Relaxed structures: Im-3m W(110) on Cm AlGa3N4(010) [wurtzite (11-20)]

8 cells of W(110) on 1 of AlGa3N4(010), with [1-1-1] along [001]; the film is strained by +4.3% and −4.5% in the plane and +0.5% along its normal. The learned potential PET-MAD placed the film on the substrate, for up to three pairs of terminations. DFT then relaxed up to 6 Å on each side of the interface, with the rest of the substrate held and the rest of the film rigid, and the same atoms of each slab alone.

The interface (Al12Ga36N48W48), relaxed in r2SCAN+rVV10:
144
Lattice="5.4754 0 0 0.0009 10.2742 0 0 0 44.8" pbc="T T F"
N 0.877 0.645 7.076
N 0.904 5.853 7.119
N 2.712 8.364 7.132
N 2.756 3.216 7.184
Ga 1.083 2.449 7.341
Ga 2.538 5.029 7.326
Ga 2.558 10.172 7.328
Al 1.093 7.612 7.359
Ga 5.45 0.002 8.645
Ga 5.462 5.155 8.645
N 3.646 0.691 8.685
Al 3.665 2.589 8.677
N 5.436 3.203 8.695
N 3.65 5.781 8.687
Ga 3.67 7.72 8.656
N 0.036 8.324 8.71
Ga 2.737 0.014 10.302
N 0.9 0.633 10.265
Ga 0.919 2.582 10.303
N 2.783 3.173 10.284
Ga 2.731 5.136 10.296
N 0.909 5.814 10.27
Al 0.922 7.716 10.302
N 2.714 8.336 10.278
N 3.658 0.689 11.859
Al 3.653 2.587 11.859
N 5.441 3.205 11.859
Ga 0.01 5.158 11.859
N 3.652 5.774 11.859
Ga 3.652 7.718 11.859
N 0.042 8.312 11.859
Ga 0.001 10.273 11.859
Ga 2.747 0.021 13.44
N 0.914 0.637 13.44
Ga 0.914 2.581 13.44
N 2.779 3.175 13.44
Ga 2.738 5.136 13.44
N 0.921 5.827 13.44
Al 0.916 7.724 13.44
N 2.704 8.342 13.44
N 3.658 0.689 15.02
Al 3.653 2.587 15.02
N 5.441 3.205 15.02
Ga 0.01 5.158 15.02
N 3.652 5.774 15.02
Ga 3.652 7.718 15.02
N 0.042 8.312 15.02
Ga 0.001 10.273 15.02
Ga 2.747 0.021 16.601
N 0.914 0.637 16.601
Ga 0.914 2.581 16.601
N 2.779 3.175 16.601
Ga 2.738 5.136 16.601
N 0.921 5.827 16.601
Al 0.916 7.724 16.601
N 2.704 8.342 16.601
N 3.658 0.689 18.182
Al 3.653 2.587 18.182
N 5.441 3.205 18.182
Ga 0.01 5.158 18.182
N 3.652 5.774 18.182
Ga 3.652 7.718 18.182
N 0.042 8.312 18.182
Ga 0.001 10.273 18.182
Ga 2.758 0.025 19.778
N 0.924 0.636 19.756
Ga 0.917 2.579 19.755
N 2.776 3.173 19.753
Ga 2.732 5.133 19.753
N 0.921 5.828 19.753
Al 0.912 7.726 19.77
N 2.699 8.351 19.751
Al 3.666 2.589 21.328
N 5.447 3.209 21.322
Ga 5.473 5.156 21.323
N 3.645 5.777 21.323
Ga 3.639 7.714 21.318
Ga 0.023 10.269 21.337
N 3.687 0.689 21.37
N 0.02 8.315 21.358
N 0.977 0.651 22.881
Ga 0.923 2.585 22.909
N 2.762 3.182 22.876
Ga 2.72 5.121 22.896
N 0.931 5.847 22.872
N 2.654 8.382 22.857
Ga 2.822 0.044 22.996
Al 0.869 7.728 22.962
N 5.399 3.255 24.375
N 3.654 5.807 24.392
Ga 3.49 7.737 24.413
Al 3.636 2.619 24.458
Ga 0.047 5.216 24.452
Ga 0.251 10.257 24.501
N 0.035 8.33 24.599
N 3.651 0.739 24.669
W 0.165 3.323 26.424
W 3.524 5.853 26.426
W 2.218 0.779 26.484
W 1.473 8.457 26.514
W 4.88 0.839 26.684
W 4.265 8.429 26.689
W 2.836 3.362 26.845
W 0.856 5.87 26.828
W 5.234 7.224 28.849
W 0.498 9.787 28.818
W 3.186 9.796 28.815
W 1.145 2.066 28.876
W 3.916 2.082 28.864
W 1.838 4.658 28.904
W 4.579 4.657 28.903
W 2.53 7.245 28.868
W 2.189 0.8 31.094
W 4.92 0.795 31.101
W 0.136 3.364 31.106
W 2.871 3.366 31.116
W 0.818 5.943 31.113
W 3.554 5.943 31.106
W 1.496 8.509 31.09
W 4.242 8.514 31.093
W 1.157 2.09 33.348
W 3.894 2.09 33.348
W 1.841 4.659 33.348
W 4.579 4.659 33.348
W 2.526 7.227 33.348
W 5.264 7.227 33.348
W 0.473 9.796 33.348
W 3.211 9.796 33.348
W 2.186 0.804 35.584
W 4.924 0.804 35.584
W 0.133 3.373 35.584
W 2.87 3.373 35.584
W 0.818 5.941 35.584
W 3.555 5.941 35.584
W 1.502 8.51 35.584
W 4.24 8.51 35.584
W 1.161 2.087 37.745
W 3.898 2.087 37.745
W 1.845 4.655 37.745
W 4.583 4.655 37.745
W 2.53 7.224 37.745
W 5.267 7.224 37.745
W 0.477 9.792 37.745
W 3.214 9.792 37.745

The strained slab of Im-3m W(110) alone (W48), relaxed in r2SCAN+rVV10:
48
Lattice="5.4754 0 0 0.0009 10.2742 0 0 0 25.6" pbc="T T F"
W 2.194 0.791 7.244
W 4.932 0.791 7.244
W 0.142 3.359 7.244
W 2.88 3.359 7.244
W 0.828 5.927 7.244
W 3.565 5.928 7.245
W 1.511 8.497 7.245
W 4.249 8.497 7.245
W 1.166 2.078 9.429
W 3.903 2.078 9.429
W 1.85 4.647 9.429
W 4.588 4.647 9.429
W 2.535 7.215 9.429
W 5.273 7.215 9.429
W 0.482 9.784 9.429
W 3.22 9.784 9.429
W 2.192 0.795 11.675
W 4.93 0.795 11.675
W 0.139 3.363 11.675
W 2.877 3.363 11.675
W 0.823 5.931 11.675
W 3.561 5.932 11.675
W 1.508 8.5 11.675
W 4.246 8.5 11.675
W 1.165 2.079 13.923
W 3.902 2.079 13.923
W 1.849 4.648 13.923
W 4.587 4.648 13.923
W 2.534 7.216 13.923
W 5.272 7.216 13.923
W 0.481 9.785 13.923
W 3.219 9.785 13.923
W 2.194 0.793 16.159
W 4.932 0.793 16.159
W 0.141 3.362 16.159
W 2.879 3.362 16.159
W 0.825 5.93 16.159
W 3.563 5.93 16.159
W 1.51 8.499 16.159
W 4.248 8.499 16.159
W 1.168 2.076 18.32
W 3.906 2.076 18.32
W 1.853 4.644 18.32
W 4.591 4.644 18.32
W 2.538 7.213 18.32
W 5.275 7.213 18.32
W 0.485 9.781 18.32
W 3.222 9.781 18.32
